Relaxed point defects in Zn4Ta2O9 (P-3c1)

Each is one defect in a periodic cell, named by the atoms that it adds and removes. Nearby atoms may have rearranged, and its site needn't be the most stable one. Unless it was free, the lattice is the bulk crystal's, which may come from another functional.

O in place of one Ta atom (O73Ta15Zn32, charge -1, atomic moments summing to 1.7 μB), loosely relaxed in r2SCAN:
120
Lattice="10.344 0 0 5.172 8.9582 0 0 0 14.1514" pbc="T T T"
Zn 5.164 2.986 0.179
Zn 10.239 3.07 0.172
Zn 12.933 7.442 0.197
Zn 7.787 7.517 0.27
O 6.118 1.427 1.114
O 3.319 2.933 1.111
O 6.067 4.536 1.099
O 3.421 0.168 1.239
O 10.142 0.196 1.223
O 8.747 0.272 1.239
O 8.478 2.985 1.177
O 11.211 4.55 1.175
O 3.482 5.924 1.171
O 8.751 5.914 1.188
O 6.075 6.994 1.184
O 11.137 7.467 1.169
O 10.785 1.359 1.355
Ta 5.198 0.038 1.997
Ta 2.593 4.458 1.976
Ta 7.72 4.527 2.003
Zn 10.329 5.973 2.822
Zn 5.136 6.211 2.816
Zn 2.517 1.352 2.901
Zn 7.926 1.503 2.868
O 6.67 0.054 3.473
O 4.444 1.304 3.536
O 1.892 3.145 3.473
O 7.029 3.189 3.522
O 4.075 4.526 3.491
O 9.234 4.483 3.548
O 6.988 5.739 3.526
O 12.17 5.727 3.527
O 9.63 7.699 3.525
O 6.743 8.905 3.724
O 9.559 1.42 3.813
O 14.662 7.616 3.766
Zn 5.177 3.028 4.2
Zn 10.421 3.043 4.326
Zn 7.78 7.41 4.341
Zn 12.849 7.472 4.32
Ta 10.341 0.002 4.926
Ta 5.178 0.034 5.07
Ta 2.629 4.482 5.056
Ta 7.764 4.458 5.072
O 3.552 3.025 5.842
O 11.236 4.377 5.832
O 8.545 6.022 5.841
O 11.306 7.519 5.82
O 5.976 1.537 5.883
O 6.036 4.38 5.863
O 11.115 1.534 5.98
O 8.661 3.097 5.982
O 13.698 5.936 5.971
O 6.152 7.547 5.977
O 13.83 8.825 6.012
O 8.71 8.881 5.957
Zn 7.802 1.448 6.804
Zn 2.557 1.493 6.802
Zn 5.213 6.022 6.793
Zn 10.354 5.969 6.805
Zn 10.369 2.927 7.277
Zn 5.181 2.987 7.254
Zn 7.718 7.496 7.29
Zn 12.99 7.487 7.291
O 9.503 4.565 8.243
O 6.874 0.078 8.3
O 4.236 1.447 8.264
O 6.985 2.924 8.262
O 1.833 2.961 8.284
O 4.319 4.563 8.262
O 6.84 5.899 8.266
O 11.995 5.932 8.262
O 9.568 7.414 8.257
O 1.741 0.113 8.371
O 9.398 1.439 8.36
O 4.429 7.39 8.375
Ta 2.613 4.496 9.049
Ta 7.78 4.453 9.028
Ta 0.007 0.002 9.111
Ta 5.152 0.002 9.053
Zn 2.586 1.492 9.845
Zn 7.759 1.48 9.834
Zn 5.189 5.989 9.848
Zn 10.353 5.971 9.805
O 5.918 1.27 10.61
O 3.314 3.191 10.617
O 8.495 3.195 10.593
O 6.282 4.49 10.578
O 11.451 4.484 10.611
O 3.333 5.751 10.618
O 8.519 5.754 10.576
O 11.079 7.666 10.625
O 8.868 8.957 10.627
O 8.87 0.012 10.664
O 0.756 1.277 10.679
O 5.916 7.691 10.7
Zn 5.175 2.991 11.285
Zn 10.334 2.99 11.29
Zn 7.78 7.446 11.326
Zn 12.939 7.46 11.294
Ta 7.758 4.502 12.106
Ta 12.893 4.463 12.147
Ta 10.379 8.949 12.147
Ta 10.35 0.02 12.213
O 4.432 1.542 12.919
O 6.791 3.072 12.896
O 4.28 4.389 12.93
O 9.47 4.408 12.928
O 7.004 6.048 12.875
O 12.138 6.009 12.937
O 9.543 1.565 12.97
O 11.966 3.034 12.994
O 9.387 7.558 12.981
O 14.552 7.556 13.013
O 12.077 8.864 12.988
O 6.842 8.92 13.121
Zn 5.154 5.95 13.849
Zn 2.67 1.516 13.882
Zn 7.715 1.581 13.876
Zn 10.339 5.988 13.938

O in place of one Ta atom (O73Ta15Zn32, charge -3), loosely relaxed in r2SCAN:
120
Lattice="10.344 0 0 5.172 8.9582 0 0 0 14.1514" pbc="T T T"
Zn 5.134 2.985 0.146
Zn 10.316 3.026 0.224
Zn 7.771 7.49 0.335
Zn 13.011 7.545 0.356
O 10.387 0.196 1.051
O 8.479 0.288 1.128
O 6.004 1.444 1.102
O 3.313 2.951 1.105
O 6.079 4.455 1.092
O 6.048 7.166 1.085
O 0.836 1.377 1.175
O 8.562 2.993 1.198
O 11.238 4.565 1.197
O 3.51 5.931 1.209
O 8.756 5.89 1.219
O 11.116 7.456 1.194
O 3.417 0.149 1.251
Ta 5.181 0.043 2.012
Ta 2.62 4.463 2.005
Ta 7.709 4.487 1.997
Zn 8.036 1.374 2.739
Zn 5.21 6.41 2.66
Zn 2.372 1.313 2.787
Zn 10.325 5.971 2.81
O 6.639 0.059 3.499
O 1.898 3.137 3.494
O 7.066 3.132 3.517
O 4.07 4.514 3.525
O 6.959 5.709 3.513
O 12.16 5.725 3.547
O 4.385 1.286 3.553
O 9.232 4.488 3.57
O 9.606 7.678 3.556
O 9.586 1.412 3.827
O 14.645 7.591 3.812
O 6.752 8.879 3.791
Zn 5.191 3.003 4.086
Zn 10.417 3.052 4.315
Zn 7.768 7.36 4.335
Zn 12.82 7.466 4.317
Ta 15.505 8.953 4.941
Ta 5.151 0.037 5.074
Ta 7.744 4.427 5.061
Ta 2.644 4.454 5.064
O 11.228 4.36 5.831
O 8.522 5.995 5.844
O 11.291 7.518 5.827
O 5.964 1.525 5.905
O 3.526 3.008 5.896
O 6.023 4.362 5.867
O 11.091 1.517 6.023
O 8.643 3.083 5.999
O 13.682 5.915 5.995
O 6.135 7.531 6.004
O 13.819 8.817 6.029
O 8.703 8.873 5.997
Zn 7.794 1.438 6.822
Zn 2.534 1.475 6.826
Zn 5.197 6.003 6.798
Zn 10.351 5.959 6.789
Zn 5.175 2.977 7.249
Zn 10.353 2.922 7.291
Zn 7.71 7.479 7.293
Zn 12.986 7.476 7.299
O 9.498 4.561 8.243
O 6.872 0.069 8.301
O 4.231 1.438 8.286
O 6.978 2.925 8.275
O 1.819 2.957 8.305
O 4.314 4.557 8.277
O 6.829 5.893 8.277
O 11.986 5.924 8.26
O 9.566 7.4 8.252
O 1.735 0.104 8.38
O 9.38 1.429 8.377
O 4.42 7.382 8.387
Ta 7.776 4.457 9.041
Ta 2.604 4.494 9.064
Ta 5.175 8.948 9.14
Ta 10.324 8.941 9.062
Zn 10.351 5.969 9.822
Zn 2.586 1.488 9.874
Zn 7.76 1.476 9.867
Zn 5.181 5.979 9.878
O 5.908 1.271 10.598
O 3.323 3.199 10.614
O 8.515 3.2 10.591
O 6.285 4.472 10.582
O 11.45 4.486 10.617
O 8.515 5.754 10.582
O 13.659 5.766 10.616
O 11.077 7.661 10.624
O 8.863 8.93 10.614
O 8.874 0.018 10.681
O 0.759 1.265 10.671
O 5.894 7.677 10.697
Zn 5.177 2.984 11.288
Zn 10.36 2.976 11.342
Zn 7.746 7.445 11.395
Zn 12.934 7.481 11.41
Ta 7.792 4.469 12.124
Ta 12.923 4.506 12.158
Ta 10.333 8.943 12.151
Ta 10.345 0.015 12.259
O 4.384 1.55 12.901
O 9.583 1.624 12.912
O 6.831 3.025 12.896
O 4.311 4.421 12.933
O 7.014 6.006 12.857
O 12.042 8.861 12.922
O 11.995 3.059 12.953
O 9.49 4.416 12.956
O 12.15 6.016 12.972
O 9.391 7.546 13.012
O 14.518 7.53 12.963
O 6.927 8.876 12.961
Zn 2.595 1.495 13.903
Zn 7.743 1.533 13.907
Zn 5.211 5.987 13.9
Zn 10.364 5.995 13.972

O in place of one Ta atom (O73Ta15Zn32, charge -5), loosely relaxed in r2SCAN:
120
Lattice="10.344 0 0 5.172 8.9582 0 0 0 14.1514" pbc="T T T"
Zn 5.008 3.01 0.003
Zn 10.202 2.989 0.329
Zn 13.024 7.496 0.364
Zn 7.813 7.582 0.417
O 0.141 0.178 0.466
O 0.929 1.368 0.905
O 5.766 1.577 0.996
O 3.25 2.953 1.087
O 5.936 4.244 1.145
O 8.443 3.053 1.237
O 11.242 4.513 1.161
O 8.833 5.836 1.157
O 3.544 5.917 1.245
O 11.059 7.31 1.193
O 3.568 0.108 1.277
O 7.704 0.187 1.336
O 6.415 6.608 1.303
Ta 5.497 0.053 1.982
Ta 2.581 4.441 1.997
Ta 7.527 4.706 1.969
Zn 2.485 1.211 2.662
Zn 8.134 1.526 2.687
Zn 10.286 5.99 2.74
Zn 5.111 6.418 2.709
O 4.439 1.278 3.53
O 1.936 3.103 3.474
O 7.07 3.187 3.527
O 4.073 4.539 3.536
O 12.143 5.712 3.542
O 6.659 0.105 3.626
O 9.206 4.53 3.566
O 6.937 5.721 3.623
O 9.647 7.691 3.574
O 9.635 1.453 3.821
O 14.622 7.646 3.827
O 6.754 8.903 3.78
Zn 5.198 3.005 3.877
Zn 10.432 3.126 4.248
Zn 7.806 7.393 4.328
Zn 12.801 7.459 4.33
Ta 10.354 0.032 4.968
Ta 5.129 0.052 5.068
Ta 2.657 4.448 5.06
Ta 7.76 4.41 5.073
O 11.229 4.35 5.808
O 11.298 7.532 5.839
O 5.957 1.513 5.941
O 3.502 3.008 5.911
O 6.05 4.388 5.908
O 8.525 5.999 5.856
O 8.66 3.062 6.02
O 13.689 5.923 5.981
O 6.129 7.551 6.013
O 8.669 8.877 6.004
O 11.102 1.502 6.073
O 13.852 8.847 6.058
Zn 5.21 6.014 6.815
Zn 10.351 5.965 6.756
Zn 7.781 1.437 6.861
Zn 2.541 1.48 6.887
Zn 5.181 2.986 7.199
Zn 10.33 2.894 7.319
Zn 7.705 7.502 7.308
Zn 13.006 7.489 7.303
O 4.307 4.562 8.245
O 9.5 4.571 8.236
O 11.991 5.924 8.223
O 9.577 7.406 8.238
O 6.898 0.068 8.293
O 4.239 1.448 8.257
O 6.977 2.946 8.251
O 1.803 2.959 8.309
O 6.83 5.924 8.286
O 4.423 7.406 8.438
O 1.724 0.106 8.465
O 9.393 1.416 8.486
Ta 5.163 0.001 9.031
Ta 2.606 4.501 9.039
Ta 7.771 4.461 9.027
Ta 5.183 8.934 9.287
Zn 10.34 5.974 9.807
Zn 5.193 6.01 9.925
Zn 2.564 1.482 9.966
Zn 7.818 1.454 9.962
O 5.939 1.272 10.548
O 3.343 3.212 10.575
O 8.519 3.227 10.556
O 6.28 4.477 10.554
O 11.445 4.494 10.59
O 8.502 5.777 10.576
O 13.653 5.779 10.581
O 11.096 7.66 10.59
O 8.894 8.926 10.556
O 8.892 0.011 10.818
O 0.771 1.263 10.796
O 5.875 7.666 10.798
Zn 5.197 2.97 11.246
Zn 10.35 2.987 11.415
Zn 7.749 7.463 11.428
Zn 12.943 7.482 11.451
Ta 7.793 4.468 12.113
Ta 12.916 4.512 12.124
Ta 10.34 8.928 12.11
Ta 10.379 0.067 12.531
O 4.356 1.56 12.775
O 6.81 3.025 12.833
O 9.475 1.726 12.898
O 12.03 3.065 12.884
O 9.501 4.417 12.922
O 4.305 4.456 12.896
O 6.998 5.965 12.87
O 12.165 6.035 12.95
O 7.097 8.831 12.875
O 12.037 8.878 12.881
O 9.435 7.516 12.953
O 14.553 7.489 13.085
Zn 2.643 1.472 13.894
Zn 10.356 5.972 13.931
Zn 7.653 1.554 14.011
Zn 5.259 5.949 13.974

O in place of one Ta atom (O73Ta15Zn32, charge -7), loosely relaxed in r2SCAN:
120
Lattice="10.344 0 0 5.172 8.9582 0 0 0 14.1514" pbc="T T T"
Zn 5.106 3 0.025
Zn 13.015 7.625 0.285
Zn 10.26 2.788 0.614
Zn 7.369 7.675 0.776
O 5.837 1.358 0.979
O 8.331 0.291 1.137
O 3.4 3.11 1.112
O 3.444 0.043 1.216
O 1.194 1.578 1.189
O 8.469 3.108 1.243
O 11.205 4.567 1.194
O 8.811 5.915 1.25
O 3.496 5.994 1.206
O 11.12 7.393 1.171
O 6.338 6.197 1.378
O 5.93 3.872 1.55
Ta 12.902 4.528 1.979
Ta 10.374 8.92 1.973
Ta 7.591 4.661 2.069
Zn 2.283 1.347 2.743
Zn 8.111 1.389 2.672
Zn 10.301 5.98 2.8
Zn 5.053 6.265 2.811
Zn 5.218 2.994 3.178
O 6.601 0.104 3.497
O 4.337 1.313 3.492
O 1.908 3.217 3.522
O 4.071 4.568 3.549
O 12.154 5.792 3.547
O 9.179 4.542 3.581
O 9.591 7.686 3.568
O 7.13 3.109 3.672
O 6.932 5.694 3.727
O 6.749 8.825 3.737
O 9.63 1.46 3.823
O 14.621 7.66 3.77
Zn 10.393 3.143 4.276
Zn 7.806 7.373 4.439
Zn 12.807 7.516 4.354
Ta 0.024 0.026 4.93
Ta 5.145 0.139 5.04
Ta 2.681 4.444 5.066
Ta 7.678 4.379 5.136
O 11.223 4.392 5.796
O 11.269 7.592 5.809
O 6.005 1.521 5.946
O 8.539 5.978 5.9
O 8.682 8.898 5.944
O 11.136 1.496 5.998
O 3.471 3.027 5.958
O 8.69 3.066 6.044
O 13.683 5.953 5.982
O 6.129 7.537 5.987
O 13.831 8.81 6
O 6.053 4.442 6.057
Zn 10.383 6 6.747
Zn 7.81 1.419 6.85
Zn 5.166 6.07 6.878
Zn 2.537 1.466 6.965
Zn 10.347 2.944 7.246
Zn 5.18 3.013 7.192
Zn 7.731 7.458 7.294
Zn 13.004 7.494 7.349
O 4.292 1.475 8.158
O 1.759 2.995 8.208
O 11.999 5.922 8.237
O 9.593 7.425 8.216
O 1.729 0.05 8.309
O 6.897 0.083 8.307
O 9.394 1.433 8.315
O 6.995 2.956 8.3
O 4.293 4.571 8.286
O 9.497 4.599 8.257
O 6.83 5.936 8.334
O 4.43 7.43 8.423
Ta 5.115 0.055 9.011
Ta 2.569 4.43 9.049
Ta 7.79 4.481 9.064
Ta 0.075 0.08 9.174
Zn 10.352 5.99 9.806
Zn 7.796 1.494 9.852
Zn 5.185 6.041 9.876
O 5.928 1.304 10.534
O 8.923 8.929 10.509
O 10.991 1.382 10.597
O 3.359 3.216 10.577
O 8.507 3.228 10.594
O 6.272 4.507 10.583
O 11.455 4.513 10.588
O 8.514 5.787 10.597
O 13.658 5.766 10.564
O 11.104 7.675 10.58
O 8.884 0.075 10.669
O 5.915 7.714 10.729
Zn 2.56 1.499 10.942
Zn 5.206 3.001 11.248
Zn 12.937 7.538 11.229
Zn 10.352 3.033 11.544
Zn 7.769 7.465 11.553
Ta 7.78 4.486 12.133
Ta 12.953 4.647 12.149
Ta 10.353 8.95 12.108
Ta 5.19 8.917 12.368
O 2 0.317 12.459
O 14.223 7.44 12.723
O 4.361 1.609 12.778
O 12.099 3.11 12.787
O 6.822 3.04 12.918
O 9.471 4.406 12.933
O 4.341 4.512 12.949
O 6.989 5.985 12.865
O 9.434 7.532 12.899
O 12.009 8.955 12.888
O 9.619 1.616 12.972
O 12.027 5.985 13.016
Zn 5.132 6.175 13.881
Zn 2.535 1.533 13.974
Zn 7.748 1.558 13.968
Zn 10.248 5.98 13.979
O 5.725 8.142 14.007

O in place of one Ta atom (O73Ta15Zn32, charge -2, atomic moments summing to 0.9 μB), loosely relaxed in r2SCAN:
120
Lattice="10.344 0 0 5.172 8.9582 0 0 0 14.1514" pbc="T T T"
Zn 5.145 2.965 0.169
Zn 10.273 3.047 0.21
Zn 12.962 7.48 0.247
Zn 7.734 7.517 0.355
O 10.181 0.212 0.845
O 6.103 1.411 1.106
O 3.309 2.929 1.118
O 6.054 4.457 1.103
O 8.713 0.245 1.155
O 8.489 2.971 1.188
O 11.212 4.561 1.201
O 3.476 5.926 1.185
O 8.736 5.903 1.211
O 6.027 7.065 1.155
O 11.133 7.458 1.175
O 3.422 0.166 1.255
O 10.872 1.359 1.254
Ta 5.202 0.03 2.007
Ta 2.599 4.456 1.994
Ta 7.695 4.496 2.002
Zn 5.161 6.304 2.74
Zn 7.989 1.458 2.794
Zn 10.316 5.953 2.821
Zn 2.481 1.325 2.866
O 6.672 0.052 3.475
O 4.431 1.298 3.546
O 1.903 3.129 3.487
O 7.048 3.154 3.526
O 4.076 4.533 3.502
O 6.981 5.719 3.52
O 12.157 5.718 3.543
O 9.624 7.686 3.536
O 9.233 4.463 3.559
O 9.559 1.401 3.842
O 14.655 7.593 3.811
O 6.749 8.892 3.759
Zn 5.186 3.029 4.172
Zn 10.43 3.027 4.323
Zn 12.834 7.462 4.323
Zn 7.769 7.385 4.353
Ta 15.508 8.956 4.939
Ta 5.178 0.036 5.072
Ta 7.77 4.432 5.069
Ta 2.639 4.47 5.061
O 11.239 4.366 5.835
O 8.545 6.002 5.839
O 11.309 7.514 5.82
O 5.982 1.524 5.902
O 3.55 3.012 5.858
O 6.034 4.361 5.856
O 11.111 1.526 6.003
O 8.66 3.084 6.001
O 13.698 5.919 5.99
O 6.161 7.535 5.99
O 13.837 8.811 6.044
O 8.721 8.878 5.974
Zn 7.806 1.439 6.821
Zn 2.553 1.483 6.812
Zn 5.22 6.005 6.792
Zn 10.362 5.962 6.801
Zn 10.369 2.923 7.293
Zn 5.187 2.979 7.256
Zn 7.727 7.487 7.299
Zn 12.997 7.475 7.315
O 9.506 4.565 8.248
O 6.877 0.071 8.309
O 4.239 1.441 8.277
O 6.986 2.926 8.271
O 1.833 2.955 8.298
O 4.318 4.551 8.267
O 6.841 5.897 8.266
O 11.996 5.924 8.267
O 9.575 7.407 8.257
O 1.747 0.108 8.375
O 9.396 1.435 8.371
O 4.438 7.377 8.391
Ta 7.781 4.458 9.036
Ta 2.618 4.491 9.062
Ta 5.186 8.954 9.128
Ta 10.328 8.951 9.065
Zn 10.356 5.967 9.825
Zn 2.589 1.489 9.862
Zn 7.762 1.479 9.858
Zn 5.189 5.993 9.877
O 5.915 1.271 10.61
O 3.322 3.191 10.624
O 8.499 3.204 10.592
O 6.282 4.49 10.578
O 11.446 4.476 10.619
O 3.323 5.753 10.616
O 8.517 5.757 10.587
O 11.081 7.662 10.634
O 8.868 8.942 10.627
O 8.873 0.01 10.66
O 0.761 1.268 10.675
O 5.911 7.694 10.71
Zn 5.182 2.991 11.295
Zn 10.335 2.977 11.315
Zn 7.767 7.45 11.392
Zn 12.943 7.464 11.353
Ta 7.773 4.492 12.118
Ta 10.341 0.027 12.241
Ta 12.901 4.478 12.158
Ta 10.359 8.945 12.153
O 4.417 1.547 12.924
O 9.529 1.623 12.876
O 6.799 3.054 12.884
O 4.285 4.41 12.939
O 7.002 6.032 12.876
O 11.983 3.045 12.993
O 9.469 4.412 12.964
O 12.132 6.011 12.954
O 14.519 7.534 12.958
O 9.385 7.56 13.003
O 6.883 8.905 13.049
O 12.062 8.861 12.969
Zn 2.638 1.504 13.9
Zn 7.73 1.561 13.884
Zn 5.176 5.964 13.888
Zn 10.336 5.996 13.957

O in place of one Ta atom (O73Ta15Zn32, charge -4, atomic moments summing to 0.9 μB), loosely relaxed in r2SCAN:
120
Lattice="10.344 0 0 5.172 8.9582 0 0 0 14.1514" pbc="T T T"
Zn 5.09 2.878 0.088
Zn 10.188 3.053 0.294
Zn 7.774 7.52 0.331
Zn 13.019 7.555 0.382
O 0.208 0.213 0.561
O 0.885 1.415 0.964
O 8.391 0.292 1.135
O 5.971 1.368 1.055
O 3.285 2.934 1.115
O 8.45 3.113 1.229
O 5.924 4.174 1.194
O 11.259 4.542 1.156
O 3.534 5.938 1.235
O 8.862 5.897 1.193
O 11.13 7.425 1.201
O 3.41 0.132 1.264
O 6.398 6.557 1.275
Ta 5.189 0 2.014
Ta 2.603 4.455 1.993
Ta 7.529 4.719 1.972
Zn 2.367 1.294 2.733
Zn 8.065 1.51 2.658
Zn 5.115 6.441 2.707
Zn 10.281 5.966 2.787
O 6.614 0.093 3.502
O 4.362 1.295 3.546
O 1.886 3.131 3.473
O 7.059 3.179 3.527
O 4.048 4.538 3.539
O 12.13 5.722 3.53
O 9.173 4.53 3.565
O 6.912 5.723 3.628
O 9.583 7.681 3.573
O 9.579 1.452 3.829
O 14.597 7.643 3.823
O 6.713 8.893 3.767
Zn 5.188 3.014 3.868
Zn 10.388 3.121 4.256
Zn 12.774 7.478 4.304
Zn 7.747 7.396 4.392
Ta 10.317 0.046 4.96
Ta 5.14 0.066 5.073
Ta 7.735 4.41 5.076
Ta 2.638 4.454 5.067
O 11.209 4.359 5.808
O 11.284 7.535 5.811
O 5.963 1.516 5.933
O 3.485 3.013 5.913
O 6.028 4.378 5.91
O 8.512 5.992 5.869
O 8.651 3.069 6.02
O 13.675 5.922 5.99
O 6.124 7.553 6
O 8.682 8.88 5.99
O 11.088 1.504 6.064
O 13.821 8.837 6.054
Zn 5.205 6.014 6.802
Zn 10.344 5.969 6.762
Zn 7.787 1.444 6.865
Zn 2.533 1.477 6.867
Zn 5.174 2.987 7.211
Zn 10.334 2.915 7.307
Zn 7.701 7.486 7.307
Zn 13.003 7.479 7.311
O 9.5 4.574 8.247
O 11.99 5.925 8.239
O 9.577 7.413 8.234
O 6.897 0.07 8.31
O 4.241 1.445 8.268
O 6.978 2.936 8.262
O 1.807 2.959 8.312
O 4.309 4.561 8.255
O 6.828 5.914 8.291
O 1.737 0.099 8.429
O 4.427 7.402 8.427
O 9.396 1.42 8.463
Ta 2.608 4.499 9.05
Ta 7.77 4.456 9.033
Ta 10.333 8.953 9.044
Ta 5.195 8.941 9.239
Zn 10.347 5.968 9.808
Zn 7.804 1.449 9.928
Zn 2.587 1.49 9.921
Zn 5.196 6.006 9.912
O 5.933 1.272 10.581
O 3.348 3.208 10.59
O 8.522 3.214 10.565
O 6.289 4.481 10.567
O 11.455 4.492 10.604
O 8.511 5.771 10.583
O 13.665 5.776 10.597
O 11.091 7.657 10.602
O 8.894 8.933 10.587
O 8.903 0.007 10.792
O 0.791 1.255 10.752
O 5.89 7.675 10.774
Zn 5.2 2.982 11.27
Zn 10.365 2.978 11.366
Zn 7.76 7.459 11.408
Zn 12.944 7.474 11.441
Ta 7.805 4.466 12.113
Ta 12.934 4.509 12.139
Ta 10.361 8.926 12.129
Ta 0.026 0.046 12.436
O 4.378 1.533 12.867
O 9.538 1.706 12.872
O 6.827 3.015 12.852
O 12.022 3.067 12.904
O 4.317 4.399 12.917
O 9.507 4.426 12.935
O 7.011 5.97 12.876
O 7.053 8.823 12.913
O 12.063 8.853 12.896
O 12.183 6.032 12.962
O 9.434 7.525 12.981
O 14.593 7.49 13.069
Zn 2.6 1.518 13.87
Zn 7.733 1.57 13.94
Zn 5.229 5.889 13.962
Zn 10.385 5.986 13.952

O in place of one Ta atom (O73Ta15Zn32, charge -6, atomic moments summing to 0.9 μB), loosely relaxed in r2SCAN:
120
Lattice="10.344 0 0 5.172 8.9582 0 0 0 14.1514" pbc="T T T"
Zn 5.106 2.992 0.029
Zn 12.985 7.615 0.31
Zn 10.239 2.84 0.546
Zn 7.441 7.594 0.68
O 5.873 1.337 0.979
O 8.367 0.287 1.139
O 3.362 3.065 1.109
O 3.422 0.05 1.189
O 1.154 1.574 1.153
O 8.455 3.098 1.238
O 11.205 4.549 1.164
O 8.799 5.915 1.24
O 3.484 5.984 1.197
O 11.11 7.393 1.175
O 6.322 6.198 1.342
O 5.901 3.867 1.558
Ta 12.897 4.524 1.975
Ta 10.346 8.92 1.972
Ta 7.572 4.645 2.062
Zn 2.256 1.331 2.746
Zn 8.093 1.381 2.695
Zn 10.285 5.975 2.806
Zn 5.062 6.271 2.814
Zn 5.208 2.991 3.201
O 6.601 0.102 3.481
O 4.328 1.304 3.478
O 1.895 3.193 3.5
O 4.056 4.563 3.536
O 12.139 5.772 3.527
O 9.168 4.533 3.563
O 9.585 7.685 3.555
O 7.123 3.106 3.664
O 6.919 5.692 3.708
O 6.736 8.813 3.729
O 9.635 1.452 3.812
O 14.607 7.651 3.774
Zn 10.381 3.138 4.282
Zn 12.794 7.501 4.349
Zn 7.801 7.372 4.438
Ta 0.013 0.02 4.937
Ta 5.147 0.138 5.037
Ta 2.675 4.433 5.06
Ta 7.678 4.378 5.128
O 11.217 4.386 5.786
O 11.269 7.585 5.797
O 6.004 1.52 5.941
O 8.536 5.98 5.885
O 8.684 8.897 5.94
O 11.129 1.491 6
O 3.472 3.022 5.951
O 8.686 3.065 6.04
O 13.673 5.943 5.975
O 6.126 7.533 5.988
O 13.829 8.813 6.008
O 6.053 4.439 6.052
Zn 10.38 5.996 6.74
Zn 7.808 1.422 6.854
Zn 5.161 6.063 6.871
Zn 2.537 1.467 6.959
Zn 10.345 2.939 7.249
Zn 5.181 3.013 7.194
Zn 7.732 7.457 7.291
Zn 12.999 7.493 7.345
O 4.295 1.477 8.164
O 1.762 3 8.206
O 12.001 5.924 8.237
O 9.595 7.43 8.222
O 1.732 0.055 8.309
O 6.901 0.086 8.31
O 9.398 1.436 8.347
O 6.997 2.956 8.306
O 4.298 4.578 8.291
O 9.5 4.6 8.253
O 6.833 5.937 8.339
O 4.43 7.436 8.425
Ta 5.122 0.06 9.016
Ta 2.571 4.434 9.049
Ta 7.795 4.481 9.066
Ta 0.086 0.067 9.177
Zn 10.364 6.003 9.79
Zn 7.813 1.492 9.855
Zn 5.191 6.041 9.869
O 5.942 1.301 10.547
O 8.925 8.94 10.527
O 11.002 1.37 10.633
O 3.362 3.223 10.59
O 8.504 3.236 10.606
O 6.277 4.52 10.598
O 11.46 4.52 10.591
O 8.527 5.789 10.6
O 13.669 5.774 10.581
O 11.116 7.681 10.592
O 8.892 0.068 10.709
O 5.927 7.722 10.732
Zn 2.57 1.501 10.964
Zn 5.219 3.001 11.233
Zn 12.954 7.525 11.269
Zn 10.343 3.058 11.516
Zn 7.792 7.47 11.51
Ta 7.774 4.51 12.139
Ta 10.379 8.945 12.113
Ta 12.96 4.638 12.152
Ta 0.022 0.004 12.355
O 1.992 0.295 12.508
O 4.375 1.603 12.779
O 12.091 3.105 12.797
O 14.31 7.441 12.774
O 6.822 3.065 12.931
O 9.468 4.417 12.942
O 6.993 6.03 12.878
O 9.438 7.541 12.909
O 12.04 8.932 12.902
O 9.605 1.641 12.968
O 4.335 4.508 12.966
O 12.058 6.015 13.002
Zn 5.129 6.173 13.888
Zn 2.573 1.551 13.972
Zn 7.738 1.566 13.976
Zn 10.266 5.984 13.972
O 5.694 8.256 14.09
